Relaxed point defects in Sr2NiO4 (Pbam)

Each is one defect in a periodic cell, named by the atoms that it adds and removes. Nearby atoms may have rearranged, and its site needn't be the most stable one. Unless it was free, the lattice is the bulk crystal's, which may come from another functional.

One O vacancy (Ni12O47Sr24, net moment 2 μB), relaxed in r2SCAN:
83
Lattice="6.0259 0 9.5923 -6.0259 0 9.5923 -6.0259 -9.6288 0" pbc="T T T"
O -1.824 -0.395 2.839
O -6.561 -7.929 3.248
O -3.719 -6.569 3.247
O 0.677 -1.476 3.182
O -2.204 -3.128 3.286
Ni -2.944 -4.817 3.395
Ni -0.274 -0.014 3.75
Sr -2.515 -7.928 4.775
Sr -0.446 -3.077 4.824
Sr -3.425 -1.656 4.752
Sr -5.483 -6.506 4.855
O -1.812 -5.281 4.909
O -4.122 -4.312 4.895
O -4.874 -9.143 5.048
O -1.181 -0.488 5.335
O -3.654 -6.512 6.399
Ni -2.948 -4.788 6.413
O -2.245 -3.057 6.389
O -6.762 -7.869 6.48
O 0.849 -1.736 6.479
Ni -5.963 -9.608 6.607
Sr -2.433 -7.865 7.936
Sr 0.53 -6.617 7.884
Sr -3.488 -1.659 7.914
Sr -5.436 -6.553 8.033
O -1.746 -5.259 7.959
O -4.07 -4.316 7.952
Sr -6.471 -3.131 7.962
Sr -0.516 -2.995 8.006
Sr 2.664 -1.586 8.009
O -4.769 -9.123 8.085
Sr -8.544 -7.889 8.065
O -1.055 -0.48 8.099
O -7.127 -5.234 9.193
O -0.579 -7.935 9.503
O -3.592 -6.531 9.543
O -9.673 -6.137 9.491
Ni -2.93 -4.784 9.497
O -2.278 -3.023 9.541
O -5.344 -1.706 9.495
O -6.668 -7.975 9.582
O 0.854 -1.772 9.57
Ni 0.082 -0.023 9.622
O 3.749 -3.042 9.662
O -10.213 -9.01 10.037
Ni -8.646 -4.787 10.135
O -1.773 -5.265 11.026
O -4.084 -4.31 11.003
Sr -8.447 -7.82 11.142
Sr -5.48 -6.508 11.073
Sr -0.442 -3.074 11.145
Sr -3.474 -1.573 11.06
O -1.077 -0.488 11.143
O -4.839 -9.156 11.16
Sr -2.407 -7.935 11.156
Sr 0.6 -6.546 11.157
Sr -6.374 -3.084 11.207
Sr 2.549 -1.732 11.285
O 1.994 -4.335 11.428
O -7.709 -5.298 11.705
Ni -2.959 -4.777 12.475
O -3.645 -6.54 12.638
O -2.297 -3.014 12.634
O -6.718 -7.921 12.717
Ni 0.023 -0.002 12.705
O 0.728 -1.725 12.758
O -4.248 -4.265 13.849
O -1.721 -5.275 13.897
O -4.882 -9.126 14.219
Sr -5.551 -6.527 14.209
Sr -0.448 -3.028 14.301
Sr -3.479 -1.69 14.327
O -1.173 -0.497 14.252
Sr -2.556 -7.914 14.358
Ni -2.986 -4.773 15.207
Ni -5.975 -9.603 15.757
O -6.685 -7.857 15.841
O -3.658 -6.288 15.925
O 0.731 -1.723 15.872
O -2.376 -3.245 15.976
O -4.671 -9.053 16.975
O -1.056 -0.433 17.339
Ni -5.701 -9.539 18.672
